Relaxed structures: amorphous SiO2/HfO2 with an oxide layer of 75% Li and 25% Be

Each slab has the added oxide between SiO2 below and HfO2 above. Learned potentials melted, quenched and relaxed it. DFT then relaxed only its middle, for up to 12 steps.

A slab (Be2Hf24Li6O101Si24), relaxed in r2SCAN:
157
Lattice="10.5 0 0 0 10.5 0 0 0 27" pbc="T T F"
O 7.79 6.24 5.016
O 10.41 6.859 5.006
O 4.939 6.402 5.067
O 6.233 4.165 5.241
O 9.533 4.225 5.346
O 2.525 7.428 5.391
O 0.733 9.463 5.377
O 2.498 0.951 5.556
O 7.831 2.153 5.638
Si 6.339 5.727 5.571
Si 9.263 5.832 5.598
O 10.414 1.648 5.662
Si 0.988 7.881 5.726
O 5.089 1.95 5.8
Si 1.001 0.464 6.004
Si 6.422 2.822 6.108
Si 9.294 2.764 6.072
Si 3.802 6.824 6.183
Si 3.625 1.691 6.467
O 2.949 3.075 6.954
O 4.55 7.909 7.148
O 3.467 5.588 7.216
O 6.349 5.993 7.178
O 9.305 6.053 7.223
O 0.857 7.606 7.329
O 0.977 0.293 7.609
O 1.061 4.887 7.565
O 3.947 0.714 7.701
O 9.174 3.035 7.695
O 6.599 3.22 7.695
O 7.126 8.416 7.652
Si 2.572 4.368 7.828
Si 5.906 7.375 7.883
Si 0.24 6.236 7.958
O 9.079 9.995 8.341
O 6.504 0.295 8.446
Si 7.905 3.385 8.672
Si 7.565 9.588 8.671
Si 4.95 0.425 8.914
Si 0.028 10.428 8.91
O 8.05 4.876 9.32
O 2.997 4.179 9.43
O 10.207 6.56 9.445
O 5.725 6.968 9.399
O 4.403 9.664 9.708
O 10.236 1.139 9.934
O 4.93 1.697 9.896
O 0.634 9.278 9.928
O 7.959 2.426 9.958
Si 8.962 5.844 10.235
O 3.168 7.457 10.158
Be 3.195 8.977 10.244
O 7.441 9.124 10.213
Si 4.626 6.99 10.561
Si 9.065 1.712 10.912
Si 3.486 4.308 11.029
O 7.963 6.78 11.108
O 4.553 5.535 11.204
O 9.884 5.054 11.27
Si 4.452 1.704 11.426
Si 7.118 8.118 11.426
Si 0.946 9.009 11.521
O 2.854 1.471 11.592
O 2.536 9.394 11.624
O 5.479 7.894 11.673
O 4.61 3.283 11.751
O 8.188 0.778 11.866
O 9.906 2.643 11.912
O 2.232 4.388 12.004
Li 1.004 5.846 11.971
O 0.502 7.645 12.243
O 5.274 0.669 12.373
Si 9.613 4.088 12.541
Li 4.32 9.364 12.476
Li 6.154 4.629 12.585
O 0.363 10.037 12.69
O 7.514 8.8 12.832
O 8.098 4.272 13.035
Hf 2.085 0.66 13.183
Hf 7.028 0.129 13.304
O 0.17 4.627 13.64
O 0.771 1.942 14.035
Hf 2.054 3.809 14.151
Hf 10.442 8.39 14.217
O 3.224 9.748 14.211
O 3.566 5.158 14.298
O 6.255 5.577 14.341
O 3.242 1.94 14.391
O 9.028 7.162 14.58
O 8.257 0.581 14.808
Hf 8.227 5.381 14.865
O 5.795 10.307 15.041
O 1.425 7.521 15.105
Si 4.876 5.452 15.213
Hf 9.883 1.646 15.456
Hf 3.178 8.197 15.52
O 8.976 3.466 15.558
O 0.042 9.957 15.553
Hf 4.018 0.707 15.856
O 1.52 3.894 15.996
O 4.623 6.913 15.954
O 5.078 4.213 16.206
Hf 7.111 0.213 16.635
O 8.115 5.546 16.791
O 3.359 9.557 16.868
O 5.618 1.415 16.994
O 0.538 1.371 17.114
Be 0.304 10.261 17.103
O 8.404 1.624 17.226
O 3.244 1.88 17.28
Hf 8.514 3.766 17.585
Hf 1.622 3.072 17.771
Hf 4.892 3.162 17.848
O 6.942 9.325 17.995
Li 5.581 7.911 18.099
Li 8.736 8.362 18.173
O 10.34 4.006 18.313
O 10.134 9.656 18.281
O 6.7 3.908 18.383
O 3.241 4.186 18.368
Li 9.373 0.94 18.631
O 1.548 2.839 19.966
O 5.046 2.838 19.966
O 8.547 2.838 19.967
O 1.545 8.088 19.967
O 5.048 8.088 19.969
O 8.547 8.089 19.969
O 1.548 0.114 20.162
O 5.05 0.113 20.161
O 8.547 0.112 20.166
O 1.551 5.364 20.159
O 5.047 5.363 20.162
O 8.548 5.362 20.165
Hf 10.299 4.25 20.45
Hf 3.298 4.249 20.451
Hf 6.796 4.25 20.451
Hf 3.298 9.501 20.451
Hf 6.797 9.499 20.455
Hf 10.298 9.499 20.453
Hf 1.549 1.586 21.549
Hf 5.048 1.584 21.549
Hf 1.549 6.834 21.549
Hf 8.548 1.585 21.551
Hf 5.047 6.834 21.551
Hf 8.549 6.834 21.551
O 3.298 2.877 21.922
O 6.794 2.876 21.921
O 10.299 2.876 21.92
O 3.294 8.128 21.921
O 6.797 8.127 21.927
O 10.298 8.124 21.924
O 3.299 0.437 21.975
O 6.797 0.437 21.98
O 10.299 0.437 21.976
O 3.299 5.687 21.978
O 6.796 5.688 21.975
O 10.301 5.684 21.975

A slab (Be2Hf24Li6O101Si24), relaxed in r2SCAN:
157
Lattice="10.5 0 0 0 10.5 0 0 0 28" pbc="T T F"
O 8.519 3.264 5.544
O 7.074 5.351 5.473
O 4.987 6.878 5.633
O 9.658 9.838 5.664
O 0.181 1.954 5.812
O 0.359 4.674 5.824
O 10.15 7.222 5.835
O 5.812 2.971 5.911
O 3.707 4.437 5.947
O 2.232 6.563 5.903
O 7.643 7.976 5.913
Si 7.146 3.866 6.141
Si 6.57 6.749 6.123
Si 9.993 3.36 6.235
Si 3.713 6.039 6.295
Si 9.18 8.419 6.34
Si 0.732 6.16 6.404
Si 0.029 0.477 6.464
O 3.584 1.677 6.556
Si 4.358 3.107 6.645
O 1.559 10.446 6.672
Si 2.772 0.63 7.514
O 6.54 6.491 7.712
O 9.819 3.483 7.847
O 7.267 3.893 7.766
O 9.779 0.637 7.908
O 3.912 6.239 7.899
O 0.684 6.24 8.034
O 9.44 8.628 7.959
O 3.672 9.899 8.116
O 4.418 3.445 8.215
O 2.139 1.494 8.742
Si 8.556 4.02 8.721
Si 5.299 6.483 8.723
O 8.817 5.601 9.044
Si 9.726 9.904 8.985
O 5.267 8.009 9.327
Si 10.313 6.26 9.421
Si 4.214 9.265 9.525
Si 4.437 3.855 9.764
O 5.363 5.243 9.807
O 0.628 10.138 9.832
Li 8.195 7.861 9.909
Si 1.376 1.097 10.109
O 8.42 3.278 10.128
O 2.9 4.123 10.143
O 8.537 9.866 10.08
O 4.908 0.052 10.214
O 10.036 7.61 10.211
O 0.617 5.274 10.424
O 3.012 8.715 10.466
O 0.205 2.077 10.622
O 4.845 2.608 10.743
Si 2.057 5.068 11.121
O 2.577 1.092 11.173
Si 4.227 1.152 11.218
Si 9.292 2.545 11.272
Li 0.613 8.731 11.337
O 3.019 6.323 11.398
O 8.34 1.349 11.75
Si 8.437 10.245 11.713
Si 3.14 7.869 11.903
O 7.142 9.499 12.223
O 1.709 4.344 12.519
O 9.851 9.835 12.462
O 9.601 3.472 12.565
O 4.565 8.238 12.556
O 4.51 0.651 12.7
O 1.849 8.176 12.813
Si 0.399 4.08 13.419
Hf 5.596 9.71 13.549
Li 0.405 7.285 13.84
O 10.164 5.446 13.919
Si 10.241 10.155 14.091
O 6.495 3.951 14.243
O 1.283 0.193 14.263
Li 2.541 9.187 14.312
O 6.209 1.367 14.384
O 9.237 0.854 14.516
O 3.91 2.777 14.508
Hf 8.212 4.982 14.541
O 0.872 3.071 14.567
Si 5.519 2.78 14.835
O 10.005 8.715 14.838
O 7.174 9.507 14.947
O 7.668 6.736 15
O 4.388 9.049 15.104
Hf 2.292 1.797 15.155
Li 5.784 6.908 15.523
Hf 7.635 0.758 15.701
O 8.892 4.34 16.191
Hf 8.407 8.254 16.244
O 5.516 2.827 16.48
O 2.867 0.303 16.609
O 5.444 5.499 16.742
O 5.944 0.261 16.936
O 2.302 2.784 16.927
O 8.897 10.166 16.905
Hf 4.514 9.358 17.072
O 2.555 5.515 17.173
O 6.407 8.08 17.153
Hf 4.008 4.121 17.305
Li 1.116 4.412 17.291
O 7.799 2.224 17.739
O 9.129 7.338 17.78
O 10.362 2.531 18.124
Hf 8.965 3.97 18.085
O 4.025 7.687 18.107
Be 3.158 6.403 18.27
Hf 5.903 6.527 18.347
Hf 2.472 1.27 18.389
Hf 9.372 0.815 18.489
Hf 5.938 1.509 18.452
O 4.15 2.598 18.69
O 10.471 5.225 18.764
O 4.126 0.043 18.853
O 0.743 0.118 18.888
O 7.498 5.191 18.9
Be 9.632 6.535 18.947
O 4.226 5.33 18.964
O 7.489 0.154 19.069
O 2.325 1.275 20.561
O 5.83 1.272 20.56
O 9.327 1.275 20.564
O 2.324 6.526 20.562
O 5.829 6.522 20.558
O 9.33 6.523 20.558
O 2.328 3.996 20.757
O 5.828 3.995 20.751
O 9.329 3.995 20.759
O 2.327 9.248 20.759
O 5.829 9.244 20.754
O 9.327 9.246 20.754
Hf 0.578 5.111 21.046
Hf 4.078 5.11 21.042
Hf 7.578 5.109 21.04
Hf 0.576 10.362 21.046
Hf 4.078 10.36 21.043
Hf 7.578 10.362 21.044
Hf 2.328 2.524 22.146
Hf 5.828 2.524 22.143
Hf 9.327 2.524 22.15
Hf 2.327 7.774 22.147
Hf 5.828 7.772 22.143
Hf 9.327 7.773 22.144
O 0.577 1.229 22.521
O 4.077 1.227 22.515
O 7.578 1.229 22.52
O 0.575 6.479 22.52
O 4.08 6.477 22.516
O 7.579 6.478 22.513
O 0.578 3.672 22.573
O 4.079 3.669 22.569
O 7.574 3.672 22.571
O 0.575 8.922 22.572
O 4.079 8.919 22.57
O 7.576 8.92 22.571

A slab (Be2Hf24Li6O101Si24), relaxed in r2SCAN:
157
Lattice="10.5 0 0 0 10.5 0 0 0 27" pbc="T T F"
O 1.726 0.815 5.032
O 8.563 4.352 5.085
O 4.494 1.259 5.231
O 8.873 7.211 5.165
O 9.904 9.843 5.153
O 7.326 1.817 5.356
O 9.898 2.016 5.39
O 2.766 3.223 5.413
O 5.592 3.574 5.637
Si 0.227 0.651 5.694
Si 2.967 1.622 5.724
Si 8.208 5.837 5.741
O 6.58 5.995 5.694
Si 8.563 2.838 5.771
Si 5.797 2.002 5.899
O 1.761 5.754 5.918
Si 9.53 8.482 5.981
Si 2.728 4.519 6.367
Si 5.654 4.928 6.502
O 0.451 7.987 6.535
O 4.114 5.325 6.628
Si 1.43 6.865 7.069
O 8.553 8.902 7.194
O 0.432 0.506 7.31
O 2.876 1.287 7.318
O 8.64 5.703 7.312
O 8.455 3.114 7.385
O 5.712 1.647 7.469
O 2.737 7.598 7.699
O 2.188 3.916 7.782
O 6.353 4.644 7.949
Si 7.969 4.474 8.159
Si 1.719 0.686 8.293
O 0.811 6.047 8.321
Li 4.356 6.433 8.646
O 6.681 10.021 8.612
Si 8.082 9.222 8.691
Si 6.095 1.01 8.886
O 2.377 9.87 8.909
Si 1.814 4.958 9.022
Si 2.892 8.366 9.177
O 9.048 10.324 9.434
O 1.175 1.531 9.566
O 7.306 1.779 9.653
O 8.386 4.34 9.679
O 3.152 5.488 9.655
O 4.324 8.012 9.724
O 8.23 7.974 9.74
O 4.841 1.131 9.907
O 0.828 4.12 10.011
O 1.805 7.793 10.286
Si 8.263 0.766 10.503
Si 1.454 2.752 10.573
O 3.041 2.915 10.628
Si 4.303 2.075 11.099
Si 8.336 4.934 11.144
Li 3.694 6.588 11.056
Si 8.893 7.758 11.23
O 9.354 1.587 11.318
O 9.316 6.179 11.272
O 7.362 10.426 11.529
O 5.353 3.165 11.638
O 6.823 5.284 11.594
O 10.272 8.506 11.713
Si 1.38 8.198 11.776
O 0.911 2.709 12.119
O 2.183 9.58 12.155
O 3.81 1.19 12.359
O 8.848 3.869 12.354
O 7.858 7.943 12.442
Si 9.861 2.494 12.513
Si 5.622 4.529 12.462
O 4.437 5.55 12.845
O 1.835 7.05 12.842
Si 3.399 10.267 12.951
O 4.786 9.39 13.115
Hf 6.931 9.579 13.281
Be 7.954 4.382 13.628
O 6.454 4.083 13.805
O 9.72 2.006 14.006
Li 8.942 7.313 14.018
O 7.205 0.868 14.235
Hf 2.616 5.889 14.369
Li 5.526 6.322 14.542
O 3.018 10.348 14.542
O 8.544 5.382 14.556
O 8.485 9.19 14.682
Li 6.231 2.463 14.817
O 6.205 8.113 14.763
O 3.308 4.181 15.097
Hf 4.377 8.979 15.238
Hf 8.957 0.604 15.27
Li 1.737 1.135 15.369
O 3.865 7.016 15.37
O 1.169 6.145 15.737
O 0.335 10.489 15.807
O 1.235 2.863 16.237
O 5.752 10.14 16.153
Hf 7.802 5.095 16.338
O 6.823 3.397 16.532
Hf 7.426 8.421 16.47
O 6.274 6.34 16.618
O 8.905 7.06 16.721
O 8.853 1.927 16.919
Hf 2.997 3.585 16.932
O 3.77 1.725 17.223
O 8.644 9.861 17.183
Be 7.336 2.204 17.33
O 3.867 8.809 17.287
Hf 0.205 6.327 17.442
O 9.311 4.685 17.564
Hf 10.448 2.942 17.675
O 3.913 5.176 17.739
Hf 4.701 6.924 17.723
Hf 0.058 9.945 17.671
Hf 4.848 0.191 17.811
O 0.917 8.17 18.083
O 6.504 1.252 18.215
O 1.292 4.628 18.163
O 6.34 8.3 18.216
O 0.909 1.191 18.265
O 5.15 3.022 19.833
O 10.401 3.022 19.826
O 5.148 6.525 19.833
O 10.399 6.524 19.828
O 5.147 10.023 19.834
O 10.398 10.022 19.828
O 2.429 3.023 20.026
O 7.678 3.024 20.03
O 2.427 6.523 20.027
O 7.676 6.526 20.031
O 2.426 10.024 20.027
O 7.675 10.024 20.03
Hf 1.315 1.274 20.311
Hf 6.564 1.274 20.318
Hf 1.316 4.772 20.311
Hf 6.566 4.774 20.317
Hf 1.314 8.273 20.311
Hf 6.562 8.275 20.32
Hf 3.901 3.022 21.417
Hf 9.153 3.023 21.415
Hf 3.899 6.522 21.417
Hf 9.152 6.524 21.414
Hf 3.898 10.023 21.418
Hf 9.151 10.023 21.414
O 2.754 1.274 21.84
O 5.195 1.273 21.79
O 8.006 1.274 21.843
O 10.446 1.274 21.782
O 2.755 4.773 21.841
O 5.196 4.773 21.787
O 8.008 4.776 21.842
O 10.447 4.771 21.782
O 2.754 8.273 21.839
O 5.194 8.273 21.792
O 8.007 8.275 21.843
O 10.447 8.274 21.785

A slab (Be2Hf24Li6O101Si24), relaxed in r2SCAN:
157
Lattice="10.5 0 0 0 10.5 0 0 0 27" pbc="T T F"
O 9.453 1.031 5.068
O 2.692 1.472 5.08
O 0.976 9.902 5.06
O 3.265 4.152 5.303
O 4.354 6.725 5.326
O 9.105 8.671 5.267
O 3.424 9.337 5.253
O 8.498 3.562 5.45
Si 9.963 10.041 5.579
O 0.69 3.065 5.698
O 5.934 4.643 5.738
Si 2.359 10.477 5.675
Si 2.338 2.895 5.831
O 8.193 6.123 5.793
Si 9.647 2.476 5.863
Si 4.397 5.188 5.941
Si 4.208 8.184 6.073
Si 7.524 4.675 6.178
Si 8.807 7.499 6.4
O 5.645 8.907 6.352
O 9.979 10.101 7.202
O 2.252 0.192 7.307
O 10.143 7.243 7.263
O 9.347 2.107 7.426
O 2.799 2.696 7.387
O 3.351 7.867 7.426
O 3.961 5.355 7.509
O 7.769 8.031 7.507
Si 6.704 9.219 7.537
O 7.481 0.161 7.553
O 7.533 4.379 7.764
Si 9.003 0.622 7.983
Si 2.952 1.328 8.252
Si 3.072 6.487 8.262
O 1.5 6.109 8.395
O 4.458 0.77 8.515
Si 10.443 6.405 8.643
O 9.709 4.995 8.817
O 5.939 9.125 8.973
Si 8.2 4.498 9.274
O 9.573 0.407 9.525
Li 6.471 2.472 9.45
O 2.236 1.641 9.622
Si 4.973 10.218 9.693
O 3.297 7.09 9.778
O 1.312 9.337 9.91
O 8.139 3.067 9.978
O 10.112 7.232 10.004
O 7.351 5.583 10.089
Li 7.13 7.38 10.136
Si 2.596 8.412 10.501
O 3.778 9.518 10.502
Si 0.168 10.304 10.571
O 5.788 0.702 10.654
O 5.402 3.292 10.823
Li 5.633 5.137 10.816
Si 2.205 1.889 11.199
O 1.666 3.353 11.524
O 0.961 0.868 11.595
Si 5.223 1.944 11.636
O 6.263 7.735 11.647
Li 7.482 3.285 11.74
O 9.784 9.502 11.714
O 3.621 1.602 11.935
Hf 0.077 7.246 11.929
O 1.95 7.867 11.881
O 0.206 5.375 12.344
O 6.353 1.859 12.786
Si 1.208 4.214 12.825
O 4.859 5.759 12.798
Si 6.037 6.906 12.937
Si 9.292 9.476 13.332
O 2.527 4.861 13.445
O 7.347 5.989 13.403
Be 6.641 0.577 13.506
Li 0.47 1.45 13.454
O 7.721 9.857 13.517
O 9.62 7.921 13.58
O 0.461 3.254 13.879
Si 3.996 5.082 14.02
O 10.171 10.477 14.24
O 5.722 7.78 14.286
O 5.611 10.438 14.436
O 4.694 3.72 14.546
O 8.287 3.75 14.483
Be 6.538 9.12 14.468
Si 7.73 5.22 14.744
O 3.916 6.06 15.313
Hf 10.034 3.832 15.643
O 8.937 5.775 15.703
O 1.574 1.673 15.943
O 6.525 5.324 15.957
O 0.973 5.206 16.075
O 6.835 8.914 16.089
Hf 0.24 0.228 16.234
O 6.724 1.883 16.169
O 9.527 1.933 16.2
O 1.028 8.86 16.199
Hf 5.114 7.319 16.341
Hf 5.493 0.149 16.39
Hf 5.306 3.392 16.41
Li 10.473 7.009 16.362
O 4.132 9.16 16.642
O 4.258 1.601 16.888
O 3.632 3.92 17.373
Hf 8.08 1.968 17.624
Hf 2.45 2.104 17.639
O 8.969 3.859 17.567
Hf 2.229 5.388 17.57
O 3.601 6.964 17.635
Hf 2.349 8.672 17.643
O 9.141 10.441 17.561
Hf 7.887 5.545 17.669
O 8.987 7.224 17.787
Hf 7.941 8.866 17.779
O 6.38 7.119 18.041
O 1.511 0.173 18.079
O 6.49 3.679 18.111
O 6.563 0.105 18.158
O 1.218 3.612 18.188
O 1.167 7.098 18.186
O 2.404 1.892 19.785
O 7.654 1.891 19.787
O 2.403 5.385 19.784
O 7.653 5.388 19.788
O 2.402 8.891 19.781
O 7.651 8.889 19.786
O 5.125 1.887 19.975
O 10.376 1.894 19.982
O 5.125 5.383 19.98
O 10.374 5.39 19.979
O 5.124 8.885 19.978
O 10.374 8.891 19.981
Hf 0.99 0.142 20.267
Hf 6.241 0.137 20.268
Hf 0.993 3.642 20.27
Hf 6.243 3.636 20.268
Hf 0.988 7.139 20.265
Hf 6.239 7.135 20.269
Hf 3.658 1.885 21.369
Hf 8.906 1.891 21.372
Hf 3.655 5.383 21.369
Hf 8.906 5.388 21.372
Hf 3.652 8.885 21.366
Hf 8.903 8.889 21.371
O 2.36 0.137 21.74
O 7.609 0.139 21.743
O 2.362 3.64 21.745
O 7.612 3.639 21.745
O 2.358 7.14 21.736
O 7.608 7.142 21.744
O 4.802 0.136 21.79
O 10.051 0.141 21.793
O 4.804 3.632 21.794
O 10.054 3.642 21.798
O 4.799 7.134 21.793
O 10.05 7.138 21.794

A slab (Be2Hf24Li6O101Si24), relaxed in r2SCAN:
157
Lattice="10.5 0 0 0 10.5 0 0 0 27" pbc="T T F"
O 9.097 1.572 5.027
O 8.231 4.339 5.116
O 7.171 6.848 5.117
O 8.261 9.441 5.173
O 0.413 10.182 5.416
Si 9.341 0.075 5.678
Si 8.939 3.014 5.819
O 5.529 4.785 5.788
Si 7.1 5.345 5.798
Si 7.196 8.347 5.805
O 5.653 8.899 5.823
O 3.192 10.084 5.768
O 5.599 0.946 6.002
O 2.897 3.779 6.24
O 10.487 3.394 6.33
Si 4.717 10.113 6.388
Si 1.708 10.411 6.4
O 1.726 1.472 6.839
O 7.702 2.66 6.843
Si 4.393 4.19 6.846
Si 1.526 3.075 6.904
Si 6.295 1.896 7.14
O 9.164 0.213 7.296
O 7.702 8.119 7.334
O 7.541 5.536 7.357
O 5.116 2.912 7.542
O 1.435 9.415 7.656
O 4.487 10.1 7.997
O 4.138 5.215 8.079
O 6.744 0.899 8.331
Si 7.386 6.855 8.301
O 1.603 3.578 8.437
Si 8.28 0.438 8.616
O 5.848 6.997 8.8
O 8.729 6.675 9.28
Si 1.444 9.38 9.273
Si 4.922 5.747 9.41
O 9.052 1.506 9.497
O 8.039 9.633 9.549
Si 4.185 10.146 9.584
Si 0.926 4.042 9.82
O 0.418 8.232 9.766
O 2.962 9.045 9.835
O 1.085 0.364 9.86
O 6.072 4.638 9.872
O 9.851 3.791 10.02
O 0.821 5.695 10.03
O 3.553 1.075 10.105
Si 10.127 6.854 10.099
O 5.476 9.844 10.466
O 3.948 5.985 10.637
Si 9.16 2.504 10.732
Si 2.066 1.325 10.774
O 1.831 2.98 10.756
Si 7.053 9.601 10.867
O 7.658 2.949 11.213
O 7.047 7.984 11.187
Si 6.602 4.196 11.331
Li 2.95 7.3 11.537
O 9.547 7.046 11.657
Li 3.712 4.362 11.769
O 10.14 2.044 11.902
O 7.539 0.113 11.981
O 7.412 5.456 12.029
Si 7.936 6.978 12.049
Li 6.45 1.609 12.226
O 2.038 0.696 12.271
O 5.486 3.702 12.365
O 1.636 8.48 12.832
Li 10.145 8.598 12.851
Be 0.351 2.909 13.07
Li 9.206 1.106 13.428
O 1.749 3.606 13.367
Si 1.708 10.043 13.391
O 7.843 7.591 13.549
O 2.306 6.168 13.71
Li 6.06 4.938 13.779
O 5.348 6.683 14.017
O 0.151 10.17 13.963
O 9.791 2.96 14.117
Be 1.871 7.566 14.122
O 5.79 9.402 14.199
Si 6.376 7.921 14.264
Si 2.123 4.744 14.416
O 2.898 9.991 14.446
O 3.472 4.523 15.412
O 1.253 7.793 15.583
Hf 4.516 10.181 15.647
O 8.752 1.083 15.707
O 0.996 4.815 15.658
O 5.974 1.318 15.793
O 3.496 1.521 15.762
O 6.08 4.585 15.79
O 8.942 4.838 15.927
O 6.63 7.615 15.854
O 9.171 8.248 15.927
O 0.784 1.303 16.009
Hf 9.9 2.888 16.032
O 4.003 8.176 16.035
Hf 4.886 6.374 16.122
Hf 10.095 10.09 16.074
Hf 4.821 2.946 16.25
Hf 10.041 6.479 16.303
Hf 7.361 1.124 17.298
Hf 2.37 8.212 17.305
Hf 2.224 1.275 17.355
Hf 2.151 4.657 17.445
Hf 7.466 4.73 17.372
O 3.324 10.066 17.418
O 8.453 2.902 17.49
O 3.317 6.298 17.471
Hf 7.62 8.315 17.461
O 8.673 10.037 17.648
O 3.363 3.064 17.696
O 0.848 9.779 17.692
O 6.117 9.862 17.658
O 0.756 3.093 17.786
O 5.997 6.303 17.843
O 0.808 6.407 17.841
O 8.599 6.495 17.75
O 6.013 2.929 17.859
O 1.938 1.176 19.475
O 7.19 1.183 19.482
O 1.94 4.679 19.477
O 7.19 4.673 19.482
O 1.94 8.178 19.48
O 7.189 8.178 19.481
O 4.662 1.179 19.671
O 9.911 1.177 19.671
O 4.662 4.677 19.675
O 9.912 4.679 19.673
O 4.663 8.177 19.676
O 9.911 8.178 19.674
Hf 0.527 2.928 19.957
Hf 5.78 2.928 19.967
Hf 0.528 6.429 19.963
Hf 5.777 6.427 19.965
Hf 0.527 9.928 19.961
Hf 5.777 9.929 19.962
Hf 3.19 1.176 21.061
Hf 8.443 1.177 21.065
Hf 3.19 4.676 21.063
Hf 8.443 4.677 21.066
Hf 3.191 8.176 21.064
Hf 8.442 8.177 21.065
O 1.897 2.928 21.43
O 7.147 2.931 21.445
O 1.897 6.428 21.438
O 7.147 6.429 21.438
O 1.897 9.932 21.436
O 7.147 9.931 21.436
O 4.338 2.925 21.489
O 9.591 2.926 21.486
O 4.338 6.426 21.489
O 9.589 6.427 21.489
O 4.338 9.927 21.486
O 9.589 9.928 21.489

A slab (Be2Hf24Li6O101Si24), relaxed in r2SCAN:
157
Lattice="10.5 0 0 0 10.5 0 0 0 28" pbc="T T F"
O 8.393 4.509 5.421
O 8.244 7.063 5.41
O 7.973 9.884 5.495
O 0.347 5.81 5.632
O 7.394 2.097 5.763
O 5.726 4.216 5.896
O 3.001 4.612 5.925
Si 9.213 5.822 5.947
O 9.852 1.128 6.099
Si 7.237 3.66 6.199
Si 8.248 0.815 6.271
O 0.649 3.451 6.342
Si 8.273 8.459 6.252
Si 1.443 4.853 6.435
O 4.195 2.248 6.532
Si 4.308 3.884 6.619
O 9.821 8.393 6.689
Si 0.405 1.994 6.979
O 1.873 1.411 7.23
O 1.326 9.439 7.499
Si 3.43 1.327 7.619
O 9.158 5.789 7.574
O 7.431 8.527 7.667
O 3.8 10.243 7.724
O 7.784 0.582 7.825
O 7.485 3.846 7.812
O 1.698 5.361 7.966
Si 0.031 8.687 8.091
O 4.382 4.26 8.223
O 3.086 7.684 8.286
Si 2.68 9.255 8.347
O 10.147 2.132 8.374
Si 8.338 4.94 8.67
Si 7.905 9.722 8.706
Si 1.965 6.646 8.905
O 0.535 7.417 8.962
O 9.495 9.501 9.036
O 3.798 1.893 9.091
Si 4.344 3.347 9.564
O 9.509 4.257 9.584
Si 10.189 2.809 9.823
O 7.332 5.605 9.757
O 2.493 9.643 9.952
O 6.997 9.772 10.027
O 1.242 2.613 10.185
O 5.836 3.445 10.153
O 2.538 6.292 10.338
O 3.408 3.67 10.862
Si 6.606 4.674 10.88
O 9.402 2.179 11.108
Si 2.324 2.55 11.385
Si 2.517 10.099 11.535
O 3.191 1.154 11.622
Si 7.207 10.216 11.589
O 6.94 1.372 11.666
O 5.567 5.547 11.746
Si 1.887 6.259 11.796
O 7.634 3.937 11.881
O 0.783 5.141 11.866
O 8.709 9.966 12.002
Si 8.119 2.405 12.066
O 1.086 10.334 12.195
O 1.358 7.624 12.44
O 3.468 9.172 12.511
Li 5.122 1.376 12.598
O 6.065 9.753 12.603
Be 0.46 3.931 12.682
O 1.523 2.842 12.75
O 3.211 6.033 12.819
Si 4.686 5.322 13.075
Hf 10.124 9.018 13.05
O 9.167 7.402 13.24
Be 4.812 9.286 13.254
Li 10.275 6.06 13.436
O 4.417 3.789 13.497
O 8.374 2.2 13.687
O 9.928 4.234 13.741
Li 1.61 1.239 13.978
O 5.247 6.127 14.336
Hf 2.726 7.681 14.253
O 5.17 1.601 14.552
Si 8.804 3.524 14.618
Li 1.851 4.41 14.721
O 4.599 8.843 14.735
O 1.369 8.958 14.681
Li 6.963 1.175 14.754
O 1.238 6.231 14.78
O 9.299 9.642 14.803
Si 4.261 2.858 14.88
O 7.42 4.306 14.925
Li 8.462 7.808 14.85
O 2.685 2.599 15.093
O 0.926 0.78 15.875
O 9.58 3.125 16.006
Hf 6.12 5.404 16.025
O 4.675 3.903 16.16
O 3.131 6.96 16.195
O 6.881 7.389 16.201
Hf 0.164 9.519 16.196
O 7.021 0.138 16.322
Hf 5.818 9.1 16.332
O 9.715 7.509 16.425
O 1.671 4.448 16.703
Hf 1.377 2.406 16.83
Hf 0.931 6.402 16.765
O 7.658 5.212 17.331
O 1.439 8.363 17.607
Hf 8.292 7.099 17.85
O 4.558 9.219 17.812
O 2.979 2.505 17.936
Hf 8.908 3.692 17.869
Hf 3.376 4.448 17.902
O 7.514 2.306 18.015
O 4.863 5.935 17.993
Hf 3.325 7.695 18.021
O 9.735 10.018 18.015
Hf 7.864 0.352 18.126
O 10.03 5.619 18.227
O 0.071 2.404 18.371
O 7.215 8.953 18.364
O 2.137 6.051 18.672
O 7.259 6.535 19.497
O 9.52 7.707 19.571
O 9.044 3.662 19.873
O 3.872 4.056 19.9
O 6.503 0.674 20.009
O 9.21 0.779 20.038
O 6.4 4.121 20.019
O 3.939 7.526 20.024
Hf 10.297 9.586 19.974
O 3.889 0.676 20.06
O 1.118 4.149 20.243
Hf 0.448 6.145 20.226
Hf 5.379 2.403 20.396
Hf 5.485 5.936 20.426
Hf 0.047 2.347 20.503
O 1.19 0.49 20.567
Hf 5.286 9.615 20.738
O 1.211 8.094 20.773
Hf 8.061 7.357 21.097
O 6.085 7.884 21.227
Hf 7.972 4.049 21.421
O 9.364 5.782 21.433
Hf 2.666 4.152 21.545
O 8.8 9.257 21.536
Hf 7.84 0.736 21.574
Hf 2.765 0.872 21.706
Hf 2.906 7.498 21.682
O 4.012 2.473 21.936
O 6.733 2.488 21.904
O 6.934 5.723 21.923
O 4.091 5.764 21.945
O 1.636 5.907 21.987
O 9.208 2.406 22.055
O 1.535 2.482 22.108
O 3.467 9.453 22.131
O 6.223 10.293 22.313
